Relaxed point defects in CuAlO2 (R-3m)

Each is one defect in a periodic cell, named by the atoms that it adds and removes. Nearby atoms may have rearranged, and its site needn't be the most stable one. Unless it was free, the lattice is the bulk crystal's, which may come from another functional.

One O vacancy (Al20Cu20O39, charge +2), loosely relaxed in r2SCAN:
79
Lattice="0 9.8551 0 7.1123 4.1063 -5.6476 -7.1123 4.1063 -5.6476" pbc="T T T"
O -1.39 10.669 -9.425
O 1.384 10.664 -9.424
O -0.003 13.162 -9.446
O -1.429 15.654 -9.431
O 1.425 15.651 -9.429
Al -2.848 9.859 -8.49
Al 2.843 9.858 -8.487
Al -1.437 12.366 -8.478
Al 1.431 12.366 -8.477
Al -2.884 14.766 -8.474
Al -0.003 14.8 -8.501
Al 2.88 14.765 -8.475
Al -1.568 7.316 -8.345
Al 1.565 7.314 -8.343
Al -0.003 10.03 -8.342
O -0.001 6.665 -7.594
O -1.348 8.998 -7.594
O 1.346 8.998 -7.595
O -2.92 6.533 -7.466
O 2.918 6.532 -7.467
O -4.247 9.023 -7.514
O 4.243 9.023 -7.513
O -2.825 11.494 -7.519
O 2.819 11.493 -7.517
O -0.001 11.6 -7.477
O -4.288 13.945 -7.507
O 4.284 13.945 -7.507
O -1.427 14.01 -7.521
O 1.424 14.01 -7.522
Cu -1.411 4.134 -5.652
Cu 1.41 4.127 -5.652
Cu -0.002 6.612 -5.673
Cu -4.246 9.032 -5.654
Cu -1.397 9.011 -5.682
Cu 1.378 9.001 -5.683
Cu 4.242 9.038 -5.654
Cu -2.828 11.487 -5.655
Cu 2.827 11.492 -5.655
Cu -5.758 6.499 -5.638
Cu -2.878 6.547 -5.618
Cu 5.747 6.506 -5.641
Cu 2.87 6.552 -5.619
Cu 0 11.549 -5.628
Cu -5.721 11.574 -5.646
Cu 5.72 11.58 -5.647
Cu -4.358 13.937 -5.641
Cu 4.351 13.936 -5.641
Cu 7.104 13.958 -5.646
O -4.305 4.088 -3.777
O -1.427 4.106 -3.786
O 1.421 4.106 -3.787
O 4.296 4.088 -3.777
O -2.856 6.56 -3.777
O -0.004 6.561 -3.802
O 2.851 6.561 -3.777
O -4.268 9.036 -3.792
O -1.436 9.018 -3.818
O 1.429 9.019 -3.822
O 4.262 9.038 -3.791
O -2.843 11.496 -3.792
O -0.002 11.505 -3.792
O 2.838 11.498 -3.792
Al -0.001 8.207 -2.853
Al -2.806 3.275 -2.824
Al -0.001 3.28 -2.823
Al 2.802 3.275 -2.823
Al -1.42 5.747 -2.82
Al 1.416 5.748 -2.82
Al -2.839 8.205 -2.828
Al 2.833 8.206 -2.827
Al -1.411 10.661 -2.843
Al 1.408 10.661 -2.844
O -1.409 2.449 -1.856
O 1.406 2.448 -1.853
O -0.001 4.924 -1.859
O -1.421 7.391 -1.862
O 1.418 7.39 -1.862
O -0.001 9.839 -1.918
Cu -0.001 4.939 -0.007

One O vacancy (Al20Cu20O39, charge +1, atomic moments summing to 0.6 μB), loosely relaxed in r2SCAN:
79
Lattice="0 9.8551 0 7.1123 4.1063 -5.6476 -7.1123 4.1063 -5.6476" pbc="T T T"
Cu -0.006 8.21 -11.159
O -1.412 10.682 -9.429
O 1.405 10.68 -9.43
O -0.003 13.152 -9.439
O -1.435 15.621 -9.435
O 1.429 15.619 -9.434
Al -2.852 9.858 -8.487
Al 2.846 9.859 -8.487
Al -1.435 12.349 -8.473
Al 1.429 12.347 -8.472
Al -2.873 14.771 -8.473
Al -0.003 14.791 -8.495
Al 2.868 14.77 -8.472
Al -1.522 7.341 -8.421
Al 1.517 7.34 -8.421
Al -0.003 9.97 -8.417
O -0.002 6.645 -7.59
O -1.366 9.004 -7.587
O 1.361 9.004 -7.587
O -2.887 6.551 -7.49
O 2.883 6.552 -7.491
O -4.256 9.03 -7.513
O 4.251 9.031 -7.514
O -2.835 11.493 -7.513
O 2.83 11.492 -7.513
O -0.002 11.553 -7.492
O -4.28 13.952 -7.509
O -1.424 13.992 -7.515
O 1.42 13.991 -7.516
O 4.276 13.95 -7.508
Cu -0.002 6.609 -5.676
Cu -4.255 9.034 -5.651
Cu -1.393 9.013 -5.676
Cu 1.386 9.012 -5.677
Cu 4.249 9.04 -5.653
Cu 2.832 11.489 -5.65
Cu -5.713 11.55 -5.65
Cu 5.714 11.554 -5.651
Cu -1.413 4.122 -5.649
Cu 1.409 4.12 -5.65
Cu -5.737 6.52 -5.643
Cu 5.729 6.525 -5.644
Cu -2.86 6.562 -5.636
Cu 2.855 6.565 -5.636
Cu -2.839 11.488 -5.648
Cu -0.002 11.521 -5.634
Cu -4.333 13.947 -5.646
Cu 4.331 13.946 -5.645
O -4.276 4.096 -3.784
O -1.423 4.107 -3.786
O 1.418 4.107 -3.786
O 4.269 4.096 -3.784
O -2.852 6.566 -3.785
O -0.003 6.569 -3.8
O 2.846 6.566 -3.785
O -4.267 9.034 -3.787
O -1.427 9.029 -3.803
O 1.421 9.03 -3.804
O 4.261 9.036 -3.789
O -2.841 11.495 -3.784
O -0.003 11.498 -3.783
O 2.835 11.496 -3.786
Al -2.819 3.279 -2.824
Al -0.002 3.282 -2.823
Al 2.814 3.279 -2.824
Al -1.421 5.75 -2.826
Al 1.416 5.751 -2.825
Al -2.841 8.209 -2.829
Al -0.001 8.217 -2.829
Al 2.835 8.21 -2.828
Al -1.41 10.665 -2.818
Al 1.405 10.665 -2.819
O -1.415 2.459 -1.857
O 1.412 2.458 -1.856
O -0.001 4.929 -1.863
O -1.424 7.391 -1.866
O 1.42 7.391 -1.866
O -0.001 9.845 -1.858
Cu -0.002 4.935 -0.005

One Al vacancy (Al19Cu20O40, charge -3), relaxed in r2SCAN:
79
Lattice="0 9.8551 0 7.1123 4.1063 -5.6476 -7.1123 4.1063 -5.6476" pbc="T T T"
O 0 8.201 -9.439
O -1.411 10.668 -9.445
O 1.411 10.668 -9.444
O 0 13.14 -9.426
O -1.409 15.604 -9.427
O 1.409 15.604 -9.425
Al -1.42 7.39 -8.475
Al 1.421 7.39 -8.475
Al -2.853 9.861 -8.466
Al 0.001 9.85 -8.484
Al 2.855 9.861 -8.467
Al -1.427 12.318 -8.475
Al 1.429 12.317 -8.474
Al -2.853 14.775 -8.48
Al 0 14.784 -8.465
Al 2.856 14.774 -8.48
O -2.823 6.569 -7.512
O 0.002 6.579 -7.511
O 2.827 6.569 -7.513
O -4.235 9.005 -7.518
O -1.407 9.031 -7.523
O 1.41 9.031 -7.523
O 4.239 9.006 -7.518
O -2.799 11.496 -7.518
O 0.001 11.495 -7.523
O 2.803 11.495 -7.519
O -4.237 13.971 -7.498
O -1.409 13.967 -7.505
O 1.412 13.968 -7.505
O 4.242 13.971 -7.499
Cu -5.691 6.564 -5.665
Cu -2.845 6.57 -5.65
Cu 2.849 6.572 -5.652
Cu 5.693 6.563 -5.666
Cu -4.265 9.03 -5.65
Cu -1.44 9.044 -5.654
Cu 1.442 9.045 -5.655
Cu 4.265 9.032 -5.651
Cu 0.001 11.497 -5.655
Cu -1.418 4.109 -5.636
Cu 1.421 4.11 -5.636
Cu -0.001 6.552 -5.643
Cu -7.111 9.034 -5.646
Cu -5.666 11.482 -5.648
Cu -2.845 11.498 -5.649
Cu 2.848 11.498 -5.65
Cu 5.668 11.482 -5.648
Cu -4.265 13.958 -5.648
Cu 4.265 13.957 -5.648
O -0.001 6.376 -3.855
O -1.605 9.133 -3.864
O 1.606 9.135 -3.866
O -4.287 4.105 -3.787
O -1.442 4.089 -3.779
O 1.443 4.09 -3.78
O 4.287 4.105 -3.788
O -2.872 6.558 -3.8
O 2.872 6.558 -3.801
O -4.311 9.033 -3.781
O 4.31 9.034 -3.782
O -2.874 11.524 -3.781
O 0 11.518 -3.805
O 2.874 11.524 -3.782
Al -2.841 3.284 -2.827
Al 0.001 3.285 -2.827
Al 2.843 3.284 -2.827
Al -1.382 5.814 -2.824
Al 1.382 5.816 -2.826
Al -2.766 8.212 -2.826
Al 2.767 8.213 -2.827
Al -1.381 10.606 -2.83
Al 1.386 10.609 -2.83
O -1.441 2.479 -1.875
O 1.444 2.48 -1.875
O 0.003 4.906 -1.848
O -1.605 7.287 -1.789
O 1.608 7.288 -1.79
O 0.003 10.048 -1.8
Cu 0.003 0.019 -0.011

One Al vacancy (Al19Cu20O40, charge -2, atomic moments summing to 1.1 μB), relaxed in r2SCAN:
79
Lattice="0 9.8551 0 7.1123 4.1063 -5.6476 -7.1123 4.1063 -5.6476" pbc="T T T"
O 0.001 8.201 -9.441
O -1.412 10.667 -9.446
O 1.412 10.667 -9.446
O 0 13.14 -9.429
O -1.408 15.605 -9.432
O 1.41 15.604 -9.431
Al -1.421 7.391 -8.475
Al 1.422 7.39 -8.475
Al -2.854 9.861 -8.469
Al 0 9.852 -8.483
Al 2.854 9.861 -8.469
Al -1.426 12.317 -8.474
Al 1.428 12.318 -8.475
Al -2.853 14.775 -8.479
Al 0.001 14.783 -8.466
Al 2.856 14.774 -8.479
O -2.825 6.569 -7.508
O 0.001 6.58 -7.509
O 2.827 6.569 -7.512
O -4.236 9.007 -7.515
O -1.408 9.031 -7.518
O 1.409 9.031 -7.518
O 4.237 9.006 -7.516
O -2.801 11.495 -7.516
O 0.002 11.495 -7.519
O 2.803 11.495 -7.516
O -4.241 13.969 -7.498
O -1.41 13.968 -7.503
O 1.413 13.969 -7.504
O 4.243 13.97 -7.498
Cu -5.69 6.565 -5.665
Cu 2.849 6.57 -5.652
Cu 5.69 6.565 -5.665
Cu -4.266 9.03 -5.65
Cu 4.266 9.031 -5.651
Cu -1.457 9.054 -5.652
Cu 1.455 9.053 -5.654
Cu 0.002 11.5 -5.653
Cu -1.419 4.108 -5.637
Cu 1.424 4.109 -5.637
Cu 0 6.544 -5.643
Cu -2.844 6.568 -5.649
Cu -5.652 11.473 -5.649
Cu -2.844 11.499 -5.649
Cu 2.847 11.498 -5.649
Cu 5.656 11.475 -5.648
Cu -4.266 13.96 -5.65
Cu 4.264 13.959 -5.649
O 0.001 6.38 -3.859
O -1.598 9.13 -3.865
O 1.607 9.135 -3.869
O -4.286 4.105 -3.791
O -1.442 4.089 -3.782
O 1.443 4.09 -3.782
O 4.287 4.105 -3.789
O -2.868 6.559 -3.802
O 2.871 6.559 -3.803
O -4.309 9.033 -3.784
O 4.31 9.034 -3.784
O -2.874 11.522 -3.785
O 0.001 11.514 -3.805
O 2.877 11.523 -3.785
Al -2.84 3.284 -2.827
Al 0.001 3.284 -2.827
Al 2.842 3.285 -2.827
Al -1.381 5.812 -2.825
Al 1.384 5.814 -2.826
Al -2.768 8.213 -2.826
Al 2.77 8.21 -2.827
Al -1.383 10.608 -2.828
Al 1.385 10.61 -2.829
O -1.441 2.478 -1.873
O 1.444 2.479 -1.872
O 0.002 4.908 -1.848
O -1.606 7.287 -1.785
O 1.601 7.291 -1.788
O 0.002 10.044 -1.795
Cu 0.002 0.026 -0.01
Cu 0 4.924 0

One interstitial O atom (Al20Cu20O41, charge -2), loosely relaxed in r2SCAN:
81
Lattice="0 9.8551 0 7.1123 4.1063 -5.6476 -7.1123 4.1063 -5.6476" pbc="T T T"
O -1.369 15.578 -9.471
O 0.011 8.208 -9.425
O -1.418 10.684 -9.422
O 1.394 10.651 -9.363
O 0.023 13.129 -9.421
O 1.434 15.598 -9.413
Al -1.41 7.384 -8.506
Al 1.424 7.385 -8.471
Al -2.848 9.87 -8.505
Al 2.843 9.854 -8.461
Al -1.416 12.322 -8.47
Al 1.429 12.309 -8.452
Al -2.833 14.782 -8.515
Al 0.011 14.777 -8.461
Al -0.002 9.848 -8.444
Al 2.845 14.775 -8.43
Al -4.261 7.396 -7.841
O -2.669 6.469 -7.541
O 0.028 6.566 -7.519
O 2.844 6.568 -7.509
O -1.414 9.041 -7.501
O 1.429 9.011 -7.491
O 4.258 9.01 -7.492
O -4.27 9.237 -7.535
O -2.834 11.527 -7.525
O -0.01 11.502 -7.498
O 2.844 11.492 -7.469
O -1.407 13.944 -7.531
O -4.269 13.956 -7.516
O 1.412 13.962 -7.464
O 4.277 13.96 -7.459
O -4.255 7.394 -5.976
Cu -7.1 4.145 -5.655
Cu -1.446 4.133 -5.655
Cu 2.847 6.601 -5.661
Cu -0.06 11.492 -5.657
Cu 5.745 11.502 -5.656
Cu 1.438 4.097 -5.59
Cu 4.247 4.09 -5.583
Cu -5.9 6.442 -5.612
Cu -2.614 6.44 -5.609
Cu -0.043 6.555 -5.649
Cu 5.733 6.555 -5.649
Cu -7.097 9.024 -5.642
Cu -1.455 9.025 -5.639
Cu 1.404 9.012 -5.643
Cu 4.266 9.011 -5.644
Cu -4.271 9.293 -5.603
Cu -5.645 11.481 -5.647
Cu -2.882 11.479 -5.646
Cu 2.841 11.536 -5.594
Cu -4.267 13.962 -5.65
O -4.269 4.102 -3.777
O -1.439 4.1 -3.776
O -0.009 6.579 -3.774
O 2.844 6.623 -3.826
O -1.448 9.025 -3.771
O 1.409 9.033 -3.792
O 4.276 9.032 -3.794
O -2.857 11.492 -3.764
O -0.051 11.472 -3.822
O 1.391 4.125 -3.739
O 4.29 4.12 -3.731
O -2.821 6.545 -3.711
O -4.269 9.064 -3.702
O 2.844 11.472 -3.745
Al -0.012 3.279 -2.86
Al 1.422 5.764 -2.86
Al 1.411 10.677 -2.865
Al -2.849 3.277 -2.822
Al -1.423 5.743 -2.796
Al -2.854 8.204 -2.803
Al -0.008 8.215 -2.821
Al 2.844 8.223 -2.82
Al -1.436 10.671 -2.811
O 1.253 2.369 -1.891
O -1.448 2.46 -1.872
O -0.011 4.933 -1.855
O 1.412 7.42 -1.877
O -0.017 9.84 -1.883
O -1.413 7.397 -1.848

One interstitial Al atom (Al21Cu20O40, charge +3), loosely relaxed in r2SCAN:
81
Lattice="0 9.8551 0 7.1123 4.1063 -5.6476 -7.1123 4.1063 -5.6476" pbc="T T T"
Cu 0.024 13.12 -11.265
O 1.498 10.722 -9.467
O 0.001 8.229 -9.427
O -1.407 10.67 -9.426
O 0.026 13.122 -9.4
O -1.414 15.595 -9.423
O 1.431 15.599 -9.429
Al -1.428 7.388 -8.476
Al 1.414 7.395 -8.469
Al -2.85 9.852 -8.478
Al -1.435 12.316 -8.467
Al -2.848 14.768 -8.469
Al -0.007 14.791 -8.465
Al -0.05 9.829 -8.416
Al 2.843 14.839 -8.427
Al 2.844 9.794 -8.311
Al 1.361 12.356 -8.307
O -2.83 6.554 -7.513
O 0.006 6.575 -7.502
O 2.843 6.608 -7.497
O -4.268 9.044 -7.516
O -1.445 9.019 -7.479
O 1.392 9.05 -7.489
O 4.296 9.051 -7.488
O -2.84 11.491 -7.493
O -0.007 11.467 -7.485
O 2.844 11.504 -7.487
O -4.268 13.959 -7.482
O -1.405 13.952 -7.49
O 1.447 13.988 -7.489
O 4.24 13.989 -7.49
Cu -6.093 6.334 -5.724
Cu -2.441 6.345 -5.721
Cu -4.261 9.498 -5.727
Cu -4.269 4.132 -5.625
Cu 1.448 4.123 -5.621
Cu 4.231 4.121 -5.624
Cu 0.077 6.572 -5.641
Cu 2.847 6.596 -5.636
Cu 5.614 6.569 -5.64
Cu -1.445 9.016 -5.616
Cu 1.413 9.038 -5.62
Cu 4.281 9.037 -5.619
Cu -0.004 11.467 -5.622
Cu 2.842 11.499 -5.611
Cu 5.685 11.467 -5.62
Cu -5.731 11.55 -5.641
Cu -2.805 11.555 -5.639
Cu -1.36 13.909 -5.635
Cu 7.048 13.907 -5.637
Al -4.271 7.396 -4.784
O -4.27 4.142 -3.759
O -1.429 4.122 -3.777
O 1.42 4.102 -3.771
O 4.265 4.102 -3.774
O -2.923 6.616 -3.819
O -0.021 6.563 -3.779
O 2.843 6.577 -3.782
O -4.27 8.952 -3.818
O -1.452 9.017 -3.751
O 1.416 9.027 -3.769
O 4.269 9.027 -3.768
O -2.859 11.494 -3.781
O -0.013 11.488 -3.775
O 2.843 11.491 -3.764
Al -2.841 3.289 -2.821
Al 0.002 3.281 -2.827
Al 2.845 3.278 -2.816
Al -1.376 5.724 -2.77
Al 1.424 5.746 -2.829
Al 0.01 8.209 -2.82
Al 2.844 8.21 -2.805
Al -1.42 10.685 -2.817
Al 1.423 10.661 -2.822
Al -2.786 8.25 -2.659
O 1.408 2.447 -1.867
O -1.432 2.469 -1.853
O 0.021 4.913 -1.833
O -1.418 7.361 -1.837
O 1.417 7.386 -1.846
O -0.018 9.845 -1.844

One interstitial Al atom (Al21Cu20O40, charge +2, atomic moments summing to 0.8 μB), loosely relaxed in r2SCAN:
81
Lattice="0 9.8551 0 7.1123 4.1063 -5.6476 -7.1123 4.1063 -5.6476" pbc="T T T"
O 0.007 8.226 -9.428
O -1.407 10.674 -9.427
O 1.492 10.714 -9.406
O 0.028 13.12 -9.395
O -1.401 15.59 -9.432
O 1.433 15.595 -9.43
Al -1.426 7.389 -8.482
Al 1.417 7.39 -8.469
Al -2.851 9.854 -8.485
Al -1.433 12.319 -8.468
Al -2.845 14.777 -8.47
Al -0.004 14.787 -8.467
Al -0.035 9.836 -8.423
Al 2.842 14.817 -8.434
Al 2.844 9.801 -8.304
Al 1.371 12.347 -8.303
O -2.814 6.554 -7.543
O 0.01 6.573 -7.506
O 2.844 6.594 -7.502
O -1.44 9.024 -7.492
O 1.395 9.035 -7.478
O 4.293 9.036 -7.478
O -4.267 9.063 -7.549
O -2.841 11.497 -7.499
O -0.016 11.473 -7.48
O -4.268 13.964 -7.487
O -1.406 13.953 -7.494
O 1.437 13.989 -7.483
O 4.25 13.988 -7.486
O 2.844 11.501 -7.448
Cu -6.115 6.325 -5.723
Cu -2.422 6.337 -5.723
Cu -4.261 9.515 -5.729
Cu 1.441 4.127 -5.621
Cu 4.244 4.128 -5.626
Cu -4.27 4.159 -5.625
Cu 0.076 6.575 -5.643
Cu 2.849 6.602 -5.643
Cu 5.615 6.575 -5.642
Cu -7.062 9.001 -5.62
Cu -1.468 9.003 -5.624
Cu 1.405 9.026 -5.616
Cu 4.287 9.029 -5.615
Cu -5.728 11.55 -5.643
Cu -0.023 11.463 -5.624
Cu 2.842 11.499 -5.595
Cu 5.709 11.463 -5.625
Cu -2.809 11.554 -5.642
Cu -1.373 13.908 -5.637
Cu 7.056 13.904 -5.639
Al -4.277 7.39 -4.799
O -4.27 4.138 -3.752
O -1.434 4.119 -3.777
O 1.416 4.106 -3.779
O 4.269 4.106 -3.784
O -2.92 6.611 -3.763
O -0.02 6.567 -3.779
O 2.843 6.595 -3.793
O -4.27 8.951 -3.762
O -1.454 9.014 -3.75
O 1.415 9.034 -3.767
O 4.271 9.033 -3.766
O -2.862 11.49 -3.782
O -0.027 11.484 -3.784
O 2.843 11.492 -3.762
Al -2.844 3.285 -2.821
Al 0.001 3.281 -2.831
Al 2.845 3.282 -2.799
Al -1.39 5.729 -2.775
Al 1.426 5.749 -2.835
Al 0.007 8.212 -2.822
Al 2.843 8.217 -2.805
Al -1.423 10.681 -2.821
Al 1.42 10.671 -2.823
Al -2.797 8.241 -2.66
O 1.393 2.446 -1.896
O -1.436 2.466 -1.858
O 1.417 7.392 -1.852
O 0.016 4.917 -1.842
O -1.41 7.367 -1.834
O -0.018 9.846 -1.848

O in place of one Cu atom (Al20Cu19O41, charge -1), loosely relaxed in r2SCAN:
80
Lattice="0 9.8551 0 7.1123 4.1063 -5.6476 -7.1123 4.1063 -5.6476" pbc="T T T"
O -1.432 10.674 -9.432
O 1.422 10.672 -9.432
O -0.006 13.135 -9.431
O -1.424 15.598 -9.43
O 1.413 15.598 -9.429
O -0.007 8.212 -9.339
Al -1.398 7.407 -8.486
Al 1.387 7.407 -8.489
Al -0.005 9.82 -8.488
Al -2.848 9.854 -8.475
Al 2.838 9.856 -8.472
Al -1.427 12.308 -8.48
Al 1.416 12.308 -8.479
Al -2.839 14.786 -8.473
Al -0.006 14.78 -8.471
Al 2.829 14.786 -8.472
O -0.004 6.533 -7.485
O -2.843 6.573 -7.516
O 2.836 6.574 -7.518
O -4.279 9.037 -7.516
O 4.271 9.038 -7.515
O -1.459 9.052 -7.485
O 1.449 9.051 -7.484
O -2.858 11.503 -7.517
O -0.004 11.487 -7.518
O 2.849 11.503 -7.516
O -1.428 13.95 -7.515
O 1.42 13.949 -7.515
O -4.276 13.97 -7.517
O 4.268 13.968 -7.525
Cu 4.339 4.109 -5.652
Cu -5.716 6.523 -5.651
Cu 5.717 6.52 -5.654
Cu -2.866 6.563 -5.651
Cu 2.858 6.566 -5.653
Cu -4.289 9.028 -5.65
Cu -2.877 11.51 -5.656
Cu -0.001 11.496 -5.657
Cu 2.871 11.514 -5.655
Cu -1.442 13.956 -5.652
Cu 1.433 13.956 -5.652
Cu -4.312 4.116 -5.648
Cu -0.002 6.539 -5.642
Cu -1.449 9.041 -5.642
Cu 1.437 9.045 -5.639
Cu 4.278 9.041 -5.649
Cu 7.107 9.029 -5.648
Cu -5.722 11.523 -5.646
Cu 5.717 11.546 -5.648
O -4.272 4.112 -3.783
O -1.428 4.106 -3.787
O 1.417 4.104 -3.788
O 4.263 4.109 -3.784
O -2.845 6.573 -3.785
O -0.005 6.561 -3.785
O 2.835 6.573 -3.785
O -4.272 9.033 -3.786
O -1.421 9.037 -3.787
O 1.409 9.04 -3.779
O 4.259 9.035 -3.784
O -2.862 11.505 -3.795
O -0.004 11.492 -3.794
O 2.85 11.503 -3.792
Al -2.86 3.292 -2.826
Al -0.005 3.285 -2.826
Al 2.852 3.291 -2.828
Al -1.429 5.747 -2.822
Al 1.421 5.747 -2.822
Al -2.849 8.217 -2.825
Al -0.006 8.188 -2.836
Al 2.839 8.217 -2.822
Al -1.455 10.695 -2.848
Al 1.443 10.695 -2.839
O -1.427 2.461 -1.88
O 1.419 2.462 -1.875
O -0.003 4.927 -1.868
O -1.422 7.398 -1.872
O 1.412 7.396 -1.869
O -0.013 9.864 -1.922
O -0.053 9.877 -0.39

O in place of one Cu atom (Al20Cu19O41, charge -3), loosely relaxed in r2SCAN:
80
Lattice="0 9.8551 0 7.1123 4.1063 -5.6476 -7.1123 4.1063 -5.6476" pbc="T T T"
O -1.407 15.588 -9.457
O -1.432 10.67 -9.447
O 1.415 10.732 -9.358
O -0.015 13.135 -9.43
O 1.406 15.587 -9.44
O -0.045 8.178 -9.333
Al -1.419 7.391 -8.493
Al 1.382 7.402 -8.517
Al -2.859 9.842 -8.482
Al -0.009 9.808 -8.528
Al 2.826 9.843 -8.476
Al -1.44 12.305 -8.479
Al -2.877 14.782 -8.545
Al -0.023 14.773 -8.483
Al 2.825 14.774 -8.476
Al 1.401 12.312 -8.447
O -4.191 13.89 -7.557
O -0.013 6.514 -7.491
O 2.813 6.538 -7.498
O -2.846 6.565 -7.527
O -4.283 9.02 -7.541
O -1.472 9.048 -7.507
O 1.428 9.045 -7.505
O 4.273 9.04 -7.497
O -2.87 11.483 -7.546
O -0.038 11.488 -7.514
O 2.847 11.499 -7.498
O 1.4 13.948 -7.52
O -1.438 13.951 -7.538
O 4.237 13.951 -7.53
O -5.744 4.89 -5.667
Cu -2.875 6.549 -5.661
Cu 2.83 6.53 -5.652
Cu 5.684 6.581 -5.66
Cu -7.089 9.011 -5.661
Cu -4.323 9.009 -5.661
Cu -1.514 9.021 -5.678
Cu 1.415 9.015 -5.664
Cu 4.294 9.033 -5.661
Cu -5.687 11.47 -5.661
Cu -2.89 11.515 -5.664
Cu -0.05 11.5 -5.667
Cu 2.861 11.501 -5.651
Cu 5.684 11.463 -5.676
Cu -1.483 13.937 -5.659
Cu 1.396 13.968 -5.668
Cu 4.235 13.961 -5.669
Cu -0.024 6.514 -5.648
Cu -5.694 6.844 -5.595
Cu -4.028 13.821 -5.589
O 1.411 8.84 -3.87
O -0.17 11.581 -3.869
O 2.964 11.562 -3.851
O -1.453 4.122 -3.779
O 1.405 4.127 -3.825
O 4.264 4.119 -3.808
O -0.035 6.535 -3.794
O 2.842 6.529 -3.799
O -2.878 6.554 -3.788
O -4.295 9.031 -3.779
O -1.503 8.985 -3.848
O 4.282 9.005 -3.823
O -2.892 11.479 -3.781
O -4.222 4.068 -3.7
Al -0.016 3.258 -2.902
Al 2.832 3.253 -2.899
Al -0.011 8.224 -2.899
Al 2.812 8.208 -2.902
Al -1.417 10.656 -2.899
Al -2.854 3.264 -2.792
Al -1.44 5.741 -2.825
Al 1.405 5.739 -2.827
Al -2.868 8.204 -2.829
O -0.154 9.764 -1.964
O -1.439 2.453 -1.867
O 1.401 2.562 -1.907
O -0.016 4.918 -1.887
O -1.444 7.374 -1.892
O 1.406 7.372 -1.874
Al 1.326 10.617 -1.706

O in place of one Cu atom (Al20Cu19O41, charge -2, atomic moments summing to 1 μB), loosely relaxed in r2SCAN:
80
Lattice="0 9.8551 0 7.1123 4.1063 -5.6476 -7.1123 4.1063 -5.6476" pbc="T T T"
O -1.418 15.582 -9.459
O -0.034 8.185 -9.367
O -1.439 10.663 -9.446
O 1.399 10.728 -9.374
O -0.017 13.128 -9.434
O 1.403 15.58 -9.445
Al -1.417 7.388 -8.506
Al 1.374 7.398 -8.512
Al -2.86 9.832 -8.481
Al -0.015 9.805 -8.518
Al 2.816 9.843 -8.482
Al -1.441 12.295 -8.477
Al -2.872 14.772 -8.539
Al -0.024 14.771 -8.485
Al 2.823 14.774 -8.478
Al 1.397 12.306 -8.436
O -0.016 6.519 -7.5
O 2.807 6.539 -7.503
O -2.852 6.56 -7.524
O -4.288 9.017 -7.528
O -1.467 9.035 -7.507
O 1.424 9.04 -7.504
O 4.26 9.039 -7.51
O -2.864 11.468 -7.533
O -0.04 11.484 -7.505
O 2.839 11.496 -7.494
O -4.167 13.843 -7.536
O -1.438 13.945 -7.532
O 1.398 13.946 -7.524
O 4.234 13.952 -7.531
O -5.517 5.021 -5.744
Cu -0.02 6.534 -5.651
Cu 2.822 6.528 -5.654
Cu -2.843 6.574 -5.662
Cu 5.639 6.598 -5.656
Cu -4.296 9.025 -5.659
Cu -1.479 9.01 -5.667
Cu 1.416 9.023 -5.651
Cu 4.273 9.033 -5.666
Cu 7.09 9.041 -5.662
Cu -5.695 11.437 -5.659
Cu -2.864 11.469 -5.659
Cu -0.038 11.488 -5.651
Cu 5.666 11.464 -5.674
Cu -1.439 13.949 -5.666
Cu 1.409 13.97 -5.672
Cu 4.221 13.956 -5.671
Cu -5.763 6.879 -5.603
Cu 2.833 11.483 -5.629
Cu -4.033 13.739 -5.598
O -1.469 4.124 -3.799
O 1.4 4.129 -3.828
O 4.257 4.107 -3.808
O -0.037 6.544 -3.795
O 2.839 6.522 -3.797
O -2.885 6.559 -3.793
O 1.414 8.868 -3.844
O -4.301 9.022 -3.789
O -1.487 8.997 -3.829
O 4.283 8.996 -3.824
O -2.889 11.479 -3.788
O 2.914 11.53 -3.806
O -0.153 11.571 -3.846
O -4.238 4.056 -3.722
Al -0.033 3.272 -2.908
Al 2.827 3.258 -2.893
Al -0.007 8.231 -2.873
Al 2.818 8.188 -2.906
Al -1.411 10.657 -2.87
Al -2.865 3.263 -2.791
Al -1.449 5.749 -2.833
Al 1.396 5.739 -2.831
Al -2.868 8.205 -2.825
O -1.451 2.464 -1.864
O 1.371 2.602 -1.893
O -0.031 4.924 -1.886
O -1.448 7.377 -1.887
O 1.408 7.363 -1.867
O -0.126 9.782 -1.912
Al 1.379 10.646 -1.824
